Relaxed structures: amorphous Hf59La41 oxynitride with 45% N

A learned potential made each cell by melting and quenching, and DFT then relaxed it at 0 K.

A cell of the glass, with its volume free (Hf24La17N27O33), relaxed in r2SCAN+rVV10:
101
Lattice="11.5996 0 0 0 11.5996 0 0 0 11.5996" pbc="T T T"
Hf 5.262 6.376 0.098
N 0.798 2.637 0.202
O 2.808 6.005 0.211
N 4.347 8.435 0.262
O 7.434 10.979 0.443
La 1.76 0.447 0.536
Hf 9.532 11.277 0.489
Hf 6.191 9.285 0.645
Hf 10.377 2.738 0.673
Hf 2.435 7.824 0.905
La 6.284 2.874 1.042
La 8.591 5.853 0.978
N 0.389 7.917 1.051
O 4.24 1.936 1.304
O 11.451 10.926 1.304
La 2.718 3.748 1.39
O 4.846 5.031 1.607
N 9.038 1.445 1.768
O 9.982 4.208 2.035
O 5.466 10.613 2.183
Hf 10.945 9.169 2.303
N 9.029 9.975 2.356
O 1.885 1.444 2.584
O 7.446 4.213 2.638
N 6.424 7.76 2.555
O 9.789 7.333 2.719
O 3.216 8.122 2.738
Hf 7.432 11.365 2.691
N 1.502 4.278 3.301
Hf 8.703 2.744 3.417
Hf 5.242 9.122 3.602
La 3.941 0.863 3.661
La 5.838 5.604 3.695
Hf 8.241 8.368 3.705
N 7.107 1.421 3.878
La 10.969 5.429 3.883
O 0.51 9.585 3.852
Hf 0.971 2.375 4.183
N 10.619 2.692 4.293
N 7.009 10.023 4.26
N 4.165 3.25 4.605
O 3.718 10.199 4.563
O 7.804 6.578 4.804
La 2.273 8.197 4.802
Hf 2.701 4.676 4.877
O 3.919 6.308 4.99
O 1.123 6.289 5.227
O 9.53 8.882 5.235
N 1.641 0.75 5.343
O 8.268 3.6 5.44
Hf 0.294 10.872 5.427
O 5.276 8.524 5.642
La 6.08 2.557 5.867
O 4.528 0.644 6.006
N 1.389 3.624 6.136
O 10.403 0.28 6.186
La 8.243 10.901 6.199
Hf 8.203 5.485 6.443
N 10.315 5.543 6.357
Hf 4.685 10.281 6.487
La 10.25 2.75 6.622
O 6.164 4.978 6.781
N 0.542 9.384 6.822
Hf 10.17 8.126 7.006
Hf 0.655 5.381 7.136
La 2.778 1.883 7.168
La 4.8 6.902 7.174
O 6.313 10.747 7.542
N 2.449 6.46 7.763
N 3.586 9.275 7.929
N 9.28 9.663 7.884
N 8.523 6.885 7.986
O 8.814 1.241 8.065
O 5.094 2.256 8.089
Hf 1.623 8.305 8.215
O 8.471 4.103 8.34
N 11.409 7.165 8.624
O 1.04 1.268 8.741
N 11.384 4.198 8.676
La 10.709 11.307 8.786
La 5.93 4.143 9.127
Hf 9.844 5.577 9.095
La 5.757 0.474 9.509
N 2.797 3.768 9.608
La 8.064 8.638 9.551
Hf 8.743 2.456 9.673
Hf 2.787 5.75 9.743
N 4.722 6.221 9.684
Hf 0.957 2.957 9.771
Hf 3.848 9.416 10.06
O 5.915 9.72 10.182
N 1.892 8.474 10.305
N 6.915 2.249 10.385
O 3.524 11.284 10.513
N 10.061 1.21 10.714
O 9.718 6.804 10.728
Hf 11.31 8.115 10.719
N 10.127 9.741 10.686
O 9.516 4.029 10.914
O 6.684 4.948 11.342
O 7.008 7.574 11.551

A cell of the glass, with its volume free (Hf24La17N27O33), relaxed in r2SCAN+rVV10:
101
Lattice="11.6252 0 0 0 11.6252 0 0 0 11.6252" pbc="T T T"
O 6.439 10.697 0.01
N 0.048 10.752 0.046
Hf 9.449 0.069 0.333
La 1.501 8.596 0.517
N 1.948 1.625 0.612
N 5.587 2.123 0.776
O 10.095 4.572 0.837
La 9.815 6.865 0.873
O 3.192 4.985 1.118
Hf 3.783 1.024 1.164
N 10.659 1.567 1.207
Hf 7.267 9.066 1.187
N 2.954 10.624 1.434
Hf 4.484 6.716 1.541
Hf 0.684 0.31 1.569
N 5.299 8.684 1.718
N 8.543 10.616 1.82
O 11.252 8.151 2.143
O 2.681 7.574 2.357
Hf 10.414 3.156 2.475
O 0.675 3.801 2.471
La 6.027 3.356 2.664
O 8.386 3.521 2.714
O 8.057 7.735 2.667
La 2.801 3.749 3.081
N 5.256 5.667 3.135
N 4.122 1.574 3.165
O 11.54 11.341 3.344
La 9.904 9.714 3.462
La 6.762 0.042 3.564
La 3.539 9.529 3.639
La 0.922 7.061 3.795
Hf 6.698 6.741 3.95
O 10.693 5.467 4.112
N 10.418 2.398 4.426
N 6.983 2.022 4.7
O 2.204 5.387 4.658
Hf 8.527 3.246 4.846
N 7.79 5.362 4.986
N 5.169 10.868 4.98
Hf 3.602 0.907 5.097
O 7.955 10.002 5.114
Hf 0.057 0.707 5.183
O 2.238 8.229 5.237
N 1.985 11.351 5.196
O 2.533 2.645 5.341
O 5.591 7.795 5.258
O 10.16 8.188 5.324
Hf 9.539 6.29 5.421
La 0.426 4.013 5.638
Hf 6.054 9.456 6.266
N 10.557 11.132 6.304
La 3.435 6.318 6.353
Hf 9.403 9.489 6.72
O 0.348 1.979 6.838
O 8.662 2.86 6.935
N 10.359 5.456 7.029
O 4.337 1.073 7.062
La 6.531 1.703 7.09
O 5.162 3.857 7.109
La 1.516 9.852 7.061
O 1.793 4.874 7.39
N 4.315 9.389 7.514
N 7.633 9.067 7.695
La 2.591 2.627 7.911
O 2.135 7.577 7.987
Hf 8.979 4.429 8.148
O 10.787 8.675 8.062
O 2.466 0.246 8.384
La 10.551 1.26 8.47
Hf 4.331 11.157 8.595
La 0.318 6.368 8.687
N 6.367 11.575 8.792
Hf 5.585 4.362 8.896
O 4.553 6.217 9.011
O 0.305 10.94 9.007
N 7.461 5.36 9.209
Hf 3.719 8.201 9.171
O 6.551 2.677 9.481
Hf 7.312 9.903 9.509
N 9.964 3.554 9.621
O 0.9 1.872 9.664
O 3.862 3.664 9.759
Hf 10.813 9.606 9.919
N 9.185 10.74 10.046
N 5.533 8.78 10.061
N 2.749 9.728 10.119
Hf 1.818 0.091 10.33
Hf 6.557 6.923 10.305
O 1.466 5.287 10.418
N 4.147 0.26 10.694
Hf 6.162 1.061 10.762
Hf 3.422 5.316 10.813
O 11.275 7.774 10.795
O 8.151 1.412 11.319
La 0.428 3.398 11.345
La 8.178 3.7 11.277
O 3.365 7.373 11.257
N 8.047 8.004 11.263
N 5.63 5.735 11.623
Hf 4.467 9.882 11.6

A cell of the glass, with its volume free (Hf24La17N27O33), relaxed in r2SCAN+rVV10:
101
Lattice="11.6197 0 0 0 11.6197 0 0 0 11.6197" pbc="T T T"
N 2.807 3.679 0.059
Hf 1.651 10.861 0.141
N 5.641 2.13 0.227
O 11.446 8.361 0.276
N 9.173 1.86 0.383
N 9.763 10.45 0.744
Hf 1.235 2.498 0.874
La 4.231 5.943 1.098
N 0.235 0.617 1.167
N 8.857 4.947 1.333
N 6.611 8.138 1.373
Hf 4.299 0.991 1.531
La 7.309 3.01 1.784
N 7.577 0.046 1.893
Hf 10.985 9.14 2.032
Hf 9.7 0.602 2.103
N 11.525 3.428 2.146
Hf 8.024 9.643 2.062
O 1.279 9.992 2.089
La 11.111 5.842 2.172
Hf 7.74 6.448 2.162
O 9.315 7.851 2.182
O 6.116 5.129 2.29
O 1.887 5.893 2.306
O 3.807 7.777 2.286
N 2.631 1.666 2.57
N 4.225 10.967 2.645
Hf 1.29 0.179 3.039
Hf 5.058 9.184 2.964
O 9.813 10.344 3.305
O 5.6 1.702 3.456
N 8.719 1.88 3.542
La 2.456 3.897 3.489
O 0.018 8.051 3.663
N 6.921 9.851 3.823
Hf 7.183 0.427 3.966
O 11.309 0.852 3.971
Hf 10.532 2.933 3.979
La 2.354 7.386 4.147
O 7.739 6.4 4.167
Hf 4.006 0.746 4.505
N 10.337 4.951 4.534
O 3.975 5.281 4.513
O 0.852 3.171 4.804
O 4.299 8.803 4.794
O 2.235 11.299 4.822
La 6.137 4.886 4.977
La 10.699 9.542 5.357
O 3.259 2.314 5.479
Hf 9.182 6.286 5.693
O 1.582 5.741 5.885
N 4.908 11.416 5.997
O 8.943 8.3 6.051
La 6.668 9.415 6.123
N 7.584 0.15 6.154
O 10.516 2.63 6.245
Hf 11.597 4.471 6.228
La 1.179 1.34 6.381
N 1.431 8.821 6.389
Hf 3.29 9.877 6.425
O 5.802 3.053 6.561
O 7.907 5.252 6.722
La 3.431 4.319 6.899
O 5.168 5.836 7.128
O 11.162 11.163 7.083
Hf 5.969 1.211 7.224
N 10.758 6.089 7.177
La 9.289 1.077 7.465
Hf 0.973 7.162 7.474
O 1.265 3.421 7.571
N 4.569 8.882 7.774
N 2.45 11.124 7.833
Hf 0.754 10.173 8.339
O 7.431 1.833 8.572
La 6.756 4.326 8.588
Hf 4.539 7.037 8.636
N 2.499 6.418 8.652
O 4.97 1.062 9.04
N 0.007 8.279 9.034
O 4.379 3.869 9.127
La 9.593 6.449 9.312
O 6.554 6.642 9.39
La 4.129 10.563 9.56
O 9.369 11.418 9.672
La 1.371 4.277 9.763
O 8.789 4.275 9.891
N 0.34 10.933 10.212
Hf 4.145 2.424 10.537
N 8.621 8.267 10.468
O 6.224 10.051 10.509
Hf 10.191 9.496 10.58
N 0.047 2.588 10.736
La 7.349 0.506 10.81
O 4.48 7.255 10.761
La 1.608 7.368 10.816
Hf 6.646 8.152 10.849
O 2.591 9.382 10.843
N 11.28 5.467 10.923
Hf 10.715 0.833 10.965
N 3.102 0.675 11.433
Hf 9.967 3.891 11.436

A cell of the glass, with its volume free (Hf24La16N26O33), relaxed in r2SCAN+rVV10:
99
Lattice="11.4065 0 0 0 11.4065 0 0 0 11.4065" pbc="T T T"
N 1.116 2.534 0.483
La 10.697 6.611 0.516
Hf 9.66 10.25 0.45
O 6.077 0.98 0.749
N 1.601 5.722 0.702
O 9.003 8.306 0.962
La 3.892 1.274 1.091
Hf 7.876 1.72 1.385
O 3.941 3.595 1.48
La 5.892 5.28 1.534
N 2.846 7.967 1.515
N 9.929 2.404 1.889
La 1.306 9.716 1.861
N 8.582 11.159 1.873
O 7.47 3.682 1.979
N 6.23 7.893 2.064
Hf 0.465 2.499 2.564
Hf 1.968 6.282 2.646
O 11.391 6.654 2.938
O 3.787 10.266 2.872
Hf 4.416 8.109 2.96
N 1.099 0.613 3.079
N 3.995 6.021 3.225
La 8.405 7.901 3.167
O 1.754 4.119 3.263
O 10.766 9.399 3.406
La 6.356 11.053 3.367
N 4.153 1.64 3.556
Hf 3.899 3.637 3.582
Hf 8.759 3.471 3.666
N 7.709 1.586 3.829
La 9.858 0.051 3.972
Hf 2.861 0.222 4.031
O 8.488 5.595 4.029
O 2.123 7.965 4.24
O 5.631 4.293 4.316
N 10.766 3.099 4.407
O 7.966 9.659 4.499
La 11.346 7.827 5.032
N 4.936 8.045 4.983
Hf 1.086 3.934 5.309
Hf 4.685 5.927 5.286
O 3.21 4.248 5.464
N 8.187 3.464 5.713
N 5.94 11.269 5.684
Hf 6.842 1.829 5.911
N 2.716 10.772 5.893
Hf 8.139 5.405 6.04
Hf 3.229 8.585 6.116
O 9.117 7.291 6.221
O 10.7 0.205 6.424
N 1.388 2.267 6.418
La 6.676 8.995 6.411
O 6.352 6.073 6.505
La 10.023 2.587 6.806
N 0.488 5.248 6.752
Hf 1.246 0.312 6.966
N 3.587 6.517 7.013
O 1.292 8.301 7.006
Hf 4.488 0.007 7.06
O 5.16 2.084 7.144
N 8.008 1.298 7.507
N 4.517 9.368 7.487
La 3.139 3.178 7.81
Hf 1.774 6.456 7.887
N 9.102 5.054 8.139
Hf 9.283 7.241 8.218
O 10.019 9.123 8.294
O 2.718 0.8 8.363
O 7.408 7.715 8.738
La 9.555 11.373 8.708
La 5.414 6.262 8.823
O 0.712 10.861 8.862
Hf 11.164 4.746 8.998
O 5.297 11.318 9.021
O 11.328 2.448 9.159
O 6.342 4.146 9.208
N 1.946 4.866 9.316
N 11.112 6.831 9.261
La 6.389 1.786 9.441
Hf 0.344 8.828 9.392
O 2.23 7.967 9.501
La 3.751 9.912 9.717
Hf 8.188 4.48 10.048
Hf 1.419 1.087 10.179
O 3.247 2.347 10.278
O 8.351 10.289 10.41
O 4.778 7.994 10.46
N 8.331 2.446 10.782
N 10.19 4.564 10.772
O 10.765 0.457 10.949
O 4.227 5.448 11.008
O 7.431 6.008 11.095
Hf 2.519 4.059 11.247
Hf 2.967 7.016 11.168
La 6.995 8.43 11.16
Hf 10.4 2.561 11.265
O 2.389 11.17 11.33
N 0.019 9.012 11.36

A cell of the glass, with its volume free (Hf23La16N26O31), relaxed in r2SCAN+rVV10:
96
Lattice="11.3883 0 0 0 11.3883 0 0 0 11.3883" pbc="T T T"
La 9.59 2.012 0.157
La 3.537 10.288 0.523
O 0.154 0.614 0.734
N 5.054 1.156 0.872
La 6.259 3.553 0.884
Hf 8.556 9.226 0.898
Hf 1.552 2.075 0.991
Hf 5.66 7.321 0.979
La 0.502 7.597 1.052
La 8.85 5.837 1.178
O 10.496 9.545 1.481
O 11.366 3.119 1.598
O 4.48 6.076 1.943
N 7.5 10.841 1.921
O 2.45 0.431 2.095
O 2.891 3.104 2.13
O 4.726 9.007 2.114
N 8.216 2.449 2.175
N 7.431 8.021 2.268
Hf 4.156 1.538 2.661
N 7.251 5.27 2.697
N 11.003 6.029 2.825
La 0.329 10.806 2.917
O 5.506 3.086 3.032
Hf 6.384 9.654 3.174
Hf 11.204 4.113 3.305
N 1.432 8.475 3.265
Hf 8.165 0.806 3.399
La 3.904 4.71 3.537
O 5.077 11.279 3.568
Hf 7.675 3.694 3.881
O 10.045 0.748 4.022
Hf 7.258 6.817 4.11
Hf 1.026 6.755 4.247
O 1.475 4.619 4.297
La 3.39 9.095 4.422
N 9.731 3.712 4.649
O 7.38 10.495 4.821
N 3.677 2.026 4.92
N 5.866 8.148 4.948
N 7.27 1.911 4.983
O 3.02 6.652 5.072
O 1.354 10.737 5.138
Hf 5.39 0.978 5.38
N 8.628 7.656 5.394
N 6.89 4.972 5.533
Hf 9.918 1.941 5.921
O 3.985 10.908 5.924
Hf 2.261 0.894 5.988
O 0.213 6.845 6.035
Hf 7.322 9.05 6.249
La 9.397 5.599 6.359
O 0.592 2.139 6.474
La 10.752 9.267 6.564
O 9.678 0.074 6.688
La 1.849 4.699 6.704
La 5.041 6.446 6.702
Hf 6.851 3.219 6.9
N 5.693 1.445 7.408
N 8.73 2.756 7.378
O 6.339 10.162 7.655
O 3.969 8.939 7.936
Hf 4.319 10.931 7.928
N 2.511 0.593 8.043
O 8.79 9.199 8.018
O 2.818 3.27 8.128
O 5.885 4.305 8.332
La 8.168 0.401 8.384
N 3.263 5.878 8.361
N 6.515 7.292 8.376
O 0.429 9.231 8.433
N 9.655 6.372 8.477
O 0.457 4.131 8.621
Hf 1.085 2.013 8.7
La 2.259 7.928 9.174
O 10.801 1.143 9.354
Hf 8.437 7.68 9.353
Hf 5.638 8.907 9.448
La 4.577 2.23 9.462
Hf 5.437 5.815 9.707
Hf 10.746 5.365 9.788
Hf 2.443 4.611 9.866
N 4.97 10.939 9.963
La 11.071 10.401 10.347
O 7.146 1.799 10.474
N 1.994 2.539 10.499
N 1.143 6.053 10.586
N 4.496 7.655 10.627
O 4.312 4.337 10.669
N 7.032 9.14 10.874
O 8.811 11.079 10.872
O 9.616 4.27 10.968
N 9.608 7.654 11.128
N 6.75 5.903 11.211
O 1.653 9.279 11.157
Hf 6.607 0.07 11.369

A cell of the glass, with its volume free (Hf24La17N27O33), relaxed in r2SCAN+rVV10:
101
Lattice="11.5217 0 0 0 11.5217 0 0 0 11.5217" pbc="T T T"
N 3.221 1.041 0.018
Hf 10.25 1.422 0.035
N 9.466 3.244 0.11
La 4.077 3.365 0.19
Hf 2.31 9.399 0.265
Hf 3.129 6.445 0.697
N 4.137 8.314 0.74
La 0.195 4.393 0.889
La 7.338 2.457 1.117
O 8.888 0.61 1.305
O 0.279 1.909 1.347
O 10.236 8.584 1.338
Hf 4.484 0.374 1.53
Hf 8.688 7.285 1.648
N 6.594 6.678 1.723
N 7.494 9.242 1.67
O 4.364 5.073 1.843
N 10.191 5.811 2.052
O 1.638 9.45 2.14
N 5.278 2.043 2.343
N 1.804 6.113 2.264
Hf 5.744 8.597 2.464
O 4.596 10.28 2.727
N 2.707 0.864 2.98
La 0.232 7.699 2.968
O 7.632 4.027 3.097
Hf 0.869 1.778 3.217
La 8.619 10.633 3.249
Hf 6.263 5.598 3.431
Hf 3.162 5.361 3.558
Hf 9.523 4.851 3.721
O 10.93 3.307 3.783
O 8.257 6.583 3.76
O 4.685 6.947 3.82
Hf 3.902 2.28 3.852
N 2.157 3.499 3.89
La 2.634 10.292 4.056
N 11.252 0.395 4.262
O 4.891 4.208 4.287
N 6.646 9.1 4.345
O 10.999 5.875 4.766
N 8.21 0.849 4.992
La 6.794 2.691 4.98
N 9.564 9.068 5.033
O 0.862 9.116 5.123
Hf 0.818 4.413 5.283
O 2.332 5.968 5.324
Hf 7.901 7.902 5.341
Hf 10.018 1.802 5.394
N 4.643 1.354 5.525
O 6.722 5.925 5.624
Hf 10.891 10.435 5.662
N 9.025 3.704 5.751
La 5.81 10.642 6.037
O 3.822 9.463 6.093
O 0.55 2.621 6.172
La 4.53 7.025 6.272
La 11.252 7.354 6.622
Hf 7.992 4.969 7.065
O 8.983 6.841 7.077
O 6.783 8.488 7.075
N 10.142 0.705 7.223
La 3.604 2.521 7.246
O 6.484 3.549 7.32
O 0.674 5.024 7.274
O 11.469 9.829 7.476
O 4.019 4.931 7.699
La 2.266 9.647 7.987
La 7.901 1.522 8.22
La 11.166 3.155 8.255
O 3.597 7.744 8.343
O 6.077 0.031 8.359
O 2.637 0.748 8.466
O 8.956 3.767 8.6
O 0.783 7.633 8.56
Hf 7.762 7.818 8.687
N 7.181 5.835 8.889
Hf 10.453 10.867 8.937
Hf 5.501 4.54 9.007
La 2.151 5.887 9.088
O 9.285 9.181 9.236
N 4.758 2.625 9.447
Hf 4.768 0.494 9.883
N 9.15 0.556 9.976
Hf 4.478 8.307 10.119
N 6.458 8.387 10.142
N 3.522 10.165 10.052
Hf 1.738 0.66 10.248
O 0.349 2.073 10.163
O 10.909 5.287 10.172
Hf 8.929 4.787 10.386
N 4.54 5.984 10.424
N 0.498 10.541 10.355
La 10.919 7.809 10.611
O 6.787 4.297 11.061
N 8.598 6.741 11.139
N 1.747 7.621 11.129
Hf 6.482 6.407 11.238
La 7.712 10.356 11.176
O 2.244 4.695 11.255
N 5.968 0.456 11.519
